Relaxed structures: Fm-3m Al(111) on R-3m CsICl2(0001)

19 cells of Al(111) on 4 of CsICl2(0001), with [5-3-2] along [1-210]; the film is strained by +1.7% and +1.7% in the plane and −1.2% along its normal. The learned potential PET-MAD placed the film on the substrate, for up to three pairs of terminations. DFT then relaxed up to 6 Å on each side of the interface, with the rest of the substrate held and the rest of the film rigid, and the same atoms of each slab alone.

The interface (114 Al, 40 Cl, 20 Cs and 20 I atoms), relaxed in r2SCAN+rVV10:
194
Lattice="6.2363 10.8015 0 -12.4725 0 0 0 0 50.4" pbc="T T F"
Cl -6.235 0.431 7.505
Cl 0.001 0.431 7.505
Cl -9.339 5.156 7.514
Cl -3.102 5.156 7.514
Cs -9.35 1.846 8.185
Cs -3.114 1.846 8.185
I -9.354 5.306 10.028
I -3.118 5.306 10.028
I -6.238 0.157 10.069
I -0.001 0.157 10.069
Cl -9.353 1.764 11.734
Cl -3.117 1.764 11.734
Cl -6.231 7.229 11.742
Cl 0.005 7.229 11.742
Cs -3.112 8.916 12.246
Cs 3.124 8.916 12.246
Cs -6.229 3.678 12.317
Cs 0.007 3.678 12.317
Cl -9.353 5.386 12.64
Cl -3.117 5.386 12.64
Cl -0.002 10.8 12.602
Cl 6.234 10.8 12.602
I -9.354 1.8 14.295
I -3.118 1.8 14.295
I -6.236 7.201 14.295
I 0 7.201 14.295
Cl -6.236 3.601 15.826
Cl 0 3.601 15.826
Cl -3.118 9.001 15.826
Cl 3.118 9.001 15.826
Cs -6.236 0 16.336
Cs 0 0 16.336
Cs -3.118 5.401 16.336
Cs 3.118 5.401 16.336
Cl -9.354 1.8 16.847
Cl -3.118 1.8 16.847
Cl -6.236 7.201 16.847
Cl 0 7.201 16.847
I -6.236 3.601 18.377
I 0 3.601 18.377
I -3.118 9.001 18.377
I 3.118 9.001 18.377
Cl -6.236 0 19.908
Cl 0 0 19.908
Cl -3.118 5.401 19.908
Cl 3.118 5.401 19.908
Cs -9.354 1.8 20.419
Cs -3.118 1.8 20.419
Cs -6.236 7.201 20.419
Cs 0 7.201 20.419
Cl -6.236 3.601 20.929
Cl 0 3.601 20.929
Cl -3.118 9.001 20.929
Cl 3.118 9.001 20.929
I -6.236 0 22.46
I 0 0 22.46
I -3.118 5.401 22.46
I 3.118 5.401 22.46
Cl -3.139 1.796 23.737
Cl -6.223 7.219 23.978
Cl 0.045 7.12 24.117
Cl -9.378 1.614 24.223
Cs -0.118 3.515 24.224
Cs -6.191 3.592 24.298
Cs 3.04 9.004 24.258
Cs -2.911 8.842 24.547
Cl -0.075 0.018 25.024
Cl -9.271 5.47 25.01
Cl -6.186 0.046 25.051
Cl -3.109 5.284 25.054
I -6.16 7.233 26.46
I -9.209 2.235 26.618
Cs -3.452 1.549 26.858
Cs 0.619 6.245 27.231
I 3.059 8.9 28.513
I -0.423 2.693 28.602
Cl -1.768 8.273 28.789
Cl -6.036 1.795 28.963
Cl -9.022 3.624 29.044
Cl -5.824 7.2 29.186
Al -1.712 8.241 31.008
Al -5.943 1.989 31.172
Al 3.223 8.825 31.227
Al -1.041 2.584 31.272
Al -8.629 3.121 31.27
Al -6.647 7.701 31.341
Al -8.281 0.276 31.509
Al -3.315 0.87 31.524
Al -10.892 1.411 31.541
Al -3.654 3.698 31.52
Al -1.381 5.423 31.517
Al -3.957 6.522 31.527
Al 0.911 7.122 31.524
Al -4.282 9.398 31.55
Al 0.578 9.928 31.533
Al 5.536 10.503 31.498
Al 1.246 4.304 31.576
Al -6.3 4.766 31.569
Al -8.938 6.002 31.557
Al -7.571 1.849 33.749
Al -9.885 0.133 33.827
Al -4.99 0.722 33.785
Al -0.058 1.273 33.795
Al -2.648 2.387 33.802
Al -10.18 2.964 33.802
Al -5.292 3.509 33.816
Al -0.378 4.092 33.811
Al -7.936 4.662 33.816
Al -3.004 5.238 33.826
Al 1.914 5.83 33.837
Al -5.647 6.397 33.773
Al -0.716 6.97 33.791
Al 4.219 7.532 33.799
Al -3.298 8.079 33.805
Al 1.625 8.658 33.793
Al -5.947 9.207 33.801
Al -1.036 9.77 33.8
Al 3.885 10.338 33.791
Al -6.603 0.525 36.073
Al -1.68 1.093 36.073
Al -9.229 1.662 36.073
Al -4.305 2.23 36.073
Al 0.618 2.799 36.073
Al -6.931 3.367 36.073
Al -2.008 3.936 36.073
Al -9.557 4.504 36.073
Al -4.634 5.073 36.073
Al 0.29 5.641 36.073
Al -7.26 6.21 36.073
Al -2.336 6.778 36.073
Al 2.587 7.347 36.073
Al -4.962 7.915 36.073
Al -0.039 8.484 36.073
Al 4.885 9.052 36.073
Al -2.664 9.621 36.073
Al 2.259 10.189 36.073
Al -5.29 10.758 36.073
Al -8.244 0.335 38.341
Al -3.321 0.904 38.341
Al -10.87 1.472 38.341
Al -5.947 2.041 38.341
Al -1.023 2.609 38.341
Al -8.572 3.178 38.341
Al -3.649 3.746 38.341
Al 1.274 4.315 38.341
Al -6.275 4.883 38.341
Al -1.351 5.452 38.341
Al -8.901 6.02 38.341
Al -3.977 6.589 38.341
Al 0.946 7.157 38.341
Al -6.603 7.726 38.341
Al -1.68 8.294 38.341
Al 3.244 8.863 38.341
Al -4.305 9.431 38.341
Al 0.618 10 38.341
Al 5.541 10.568 38.341
Al -9.884 0.144 40.607
Al -4.961 0.713 40.607
Al -0.038 1.282 40.607
Al -7.587 1.85 40.607
Al -2.663 2.418 40.607
Al -10.213 2.987 40.607
Al -5.289 3.555 40.607
Al -0.366 4.124 40.607
Al -7.915 4.692 40.607
Al -2.992 5.261 40.607
Al 1.932 5.83 40.607
Al -5.617 6.398 40.607
Al -0.694 6.966 40.607
Al 4.229 7.535 40.607
Al -3.32 8.104 40.607
Al 1.604 8.672 40.607
Al -5.946 9.241 40.607
Al -1.022 9.809 40.607
Al 3.901 10.377 40.607
Al -6.607 0.527 42.901
Al -1.684 1.095 42.901
Al -9.233 1.664 42.901
Al -4.309 2.232 42.901
Al 0.614 2.801 42.901
Al -6.935 3.369 42.901
Al -2.012 3.938 42.901
Al -9.561 4.506 42.901
Al -4.638 5.075 42.901
Al 0.286 5.643 42.901
Al -7.263 6.212 42.901
Al -2.34 6.78 42.901
Al 2.583 7.349 42.901
Al -4.966 7.917 42.901
Al -0.043 8.486 42.901
Al 4.881 9.054 42.901
Al -2.668 9.623 42.901
Al 2.255 10.191 42.901
Al -5.294 10.76 42.901

The slab of R-3m CsICl2(0001) alone (40 Cl, 20 Cs and 20 I atoms), relaxed in r2SCAN+rVV10:
80
Lattice="6.2363 10.8015 0 -12.4725 0 0 0 0 35.84" pbc="T T F"
Cl -6.235 0.431 7.041
Cl 0.001 0.431 7.041
Cl -9.339 5.156 7.05
Cl -3.102 5.156 7.05
Cs -9.35 1.846 7.721
Cs -3.114 1.846 7.721
I -6.238 0.157 9.605
I -0.001 0.157 9.605
I -9.354 5.306 9.564
I -3.118 5.306 9.564
Cl -9.353 1.764 11.27
Cl -3.117 1.764 11.27
Cl -6.231 7.229 11.278
Cl 0.005 7.229 11.278
Cs -3.112 8.916 11.782
Cs 3.124 8.916 11.782
Cs -6.229 3.678 11.853
Cs 0.007 3.678 11.853
Cl -0.002 10.8 12.138
Cl 6.234 10.8 12.138
Cl -9.353 5.386 12.176
Cl -3.117 5.386 12.176
I -9.354 1.8 13.831
I -3.118 1.8 13.831
I -6.236 7.201 13.831
I 0 7.201 13.831
Cl -6.236 3.601 15.362
Cl 0 3.601 15.362
Cl -3.118 9.001 15.362
Cl 3.118 9.001 15.362
Cs -6.236 0 15.872
Cs 0 0 15.872
Cs -3.118 5.401 15.872
Cs 3.118 5.401 15.872
Cl -9.354 1.8 16.383
Cl -3.118 1.8 16.383
Cl -6.236 7.201 16.383
Cl 0 7.201 16.383
I -6.236 3.601 17.913
I 0 3.601 17.913
I -3.118 9.001 17.913
I 3.118 9.001 17.913
Cl -6.236 0 19.444
Cl 0 0 19.444
Cl -3.118 5.401 19.444
Cl 3.118 5.401 19.444
Cs -9.354 1.8 19.955
Cs -3.118 1.8 19.955
Cs -6.236 7.201 19.955
Cs 0 7.201 19.955
Cl -6.236 3.601 20.465
Cl 0 3.601 20.465
Cl -3.118 9.001 20.465
Cl 3.118 9.001 20.465
I -6.236 0 21.996
I 0 0 21.996
I -3.118 5.401 21.996
I 3.118 5.401 21.996
Cl -9.349 1.821 23.599
Cl -3.118 1.822 23.594
Cl -6.234 7.206 23.666
Cl 0.001 7.206 23.666
Cs -6.232 3.522 23.97
Cs 0.006 3.521 23.966
Cs -3.114 9.091 24.016
Cs 3.123 9.093 24.016
Cl -6.231 10.784 24.536
Cl 0.004 10.787 24.537
Cl -3.116 5.428 24.554
Cl 3.12 5.433 24.554
I -9.36 1.905 26.23
I -3.067 1.888 26.224
I -6.228 7.018 26.218
I 0 7.021 26.218
Cs -3.108 5.344 28.085
Cs -9.351 5.373 28.083
Cl -3.008 2.026 28.724
Cl -9.37 2.057 28.73
Cl -6.222 6.717 28.767
Cl 0 6.726 28.767

The strained slab of Fm-3m Al(111) alone (114 Al atoms), relaxed in r2SCAN+rVV10:
114
Lattice="6.2363 10.8015 0 -12.4725 0 0 0 0 25.6" pbc="T T F"
Al -8.259 0.278 7.066
Al -3.336 0.846 7.066
Al -10.885 1.415 7.066
Al -5.962 1.983 7.066
Al -1.038 2.552 7.066
Al -8.587 3.12 7.066
Al -3.664 3.689 7.066
Al 1.259 4.257 7.066
Al -6.29 4.826 7.066
Al -1.367 5.394 7.066
Al -8.916 5.963 7.066
Al -3.992 6.531 7.066
Al 0.931 7.1 7.066
Al -6.618 7.668 7.066
Al -1.695 8.237 7.066
Al 3.229 8.805 7.066
Al -4.321 9.374 7.066
Al 0.603 9.942 7.066
Al 5.526 10.511 7.066
Al -9.898 0.109 9.393
Al -4.975 0.678 9.393
Al -0.052 1.246 9.393
Al -7.601 1.815 9.393
Al -2.677 2.383 9.393
Al -10.227 2.952 9.393
Al -5.303 3.52 9.393
Al -0.38 4.089 9.393
Al -7.929 4.657 9.393
Al -3.006 5.226 9.393
Al 1.918 5.794 9.393
Al -5.631 6.363 9.393
Al -0.708 6.931 9.393
Al 4.215 7.5 9.393
Al -3.334 8.068 9.393
Al 1.589 8.637 9.393
Al -5.96 9.205 9.393
Al -1.036 9.774 9.393
Al 3.887 10.342 9.393
Al -6.619 0.496 11.665
Al -1.695 1.064 11.665
Al -9.245 1.633 11.665
Al -4.321 2.201 11.665
Al 0.602 2.77 11.665
Al -6.947 3.338 11.665
Al -2.024 3.907 11.665
Al -9.573 4.475 11.665
Al -4.649 5.044 11.665
Al 0.274 5.612 11.665
Al -7.275 6.181 11.665
Al -2.352 6.749 11.665
Al 2.572 7.318 11.665
Al -4.978 7.886 11.665
Al -0.054 8.455 11.665
Al 4.869 9.023 11.665
Al -2.68 9.592 11.665
Al 2.243 10.16 11.665
Al -5.306 10.729 11.665
Al -8.26 0.306 13.934
Al -3.337 0.875 13.934
Al -10.886 1.443 13.934
Al -5.962 2.012 13.934
Al -1.039 2.58 13.934
Al -8.588 3.149 13.934
Al -3.665 3.717 13.934
Al 1.259 4.286 13.934
Al -6.291 4.854 13.934
Al -1.367 5.423 13.934
Al -8.916 5.991 13.934
Al -3.993 6.56 13.934
Al 0.93 7.128 13.934
Al -6.619 7.697 13.934
Al -1.695 8.265 13.934
Al 3.228 8.834 13.934
Al -4.321 9.402 13.934
Al 0.602 9.971 13.934
Al 5.526 10.539 13.934
Al -9.9 0.115 16.2
Al -4.977 0.684 16.2
Al -0.053 1.252 16.2
Al -7.602 1.821 16.2
Al -2.679 2.389 16.2
Al -10.228 2.958 16.2
Al -5.305 3.526 16.2
Al -0.382 4.095 16.2
Al -7.931 4.663 16.2
Al -3.007 5.232 16.2
Al 1.916 5.801 16.2
Al -5.633 6.369 16.2
Al -0.71 6.938 16.2
Al 4.214 7.506 16.2
Al -3.336 8.075 16.2
Al 1.588 8.643 16.2
Al -5.961 9.211 16.2
Al -1.038 9.78 16.2
Al 3.885 10.348 16.2
Al -6.623 0.498 18.494
Al -1.699 1.066 18.494
Al -9.249 1.635 18.494
Al -4.325 2.203 18.494
Al 0.598 2.772 18.494
Al -6.951 3.34 18.494
Al -2.028 3.909 18.494
Al -9.577 4.477 18.494
Al -4.653 5.046 18.494
Al 0.27 5.614 18.494
Al -7.279 6.183 18.494
Al -2.356 6.751 18.494
Al 2.567 7.32 18.494
Al -4.982 7.888 18.494
Al -0.058 8.457 18.494
Al 4.865 9.025 18.494
Al -2.684 9.594 18.494
Al 2.239 10.162 18.494
Al -5.31 10.731 18.494
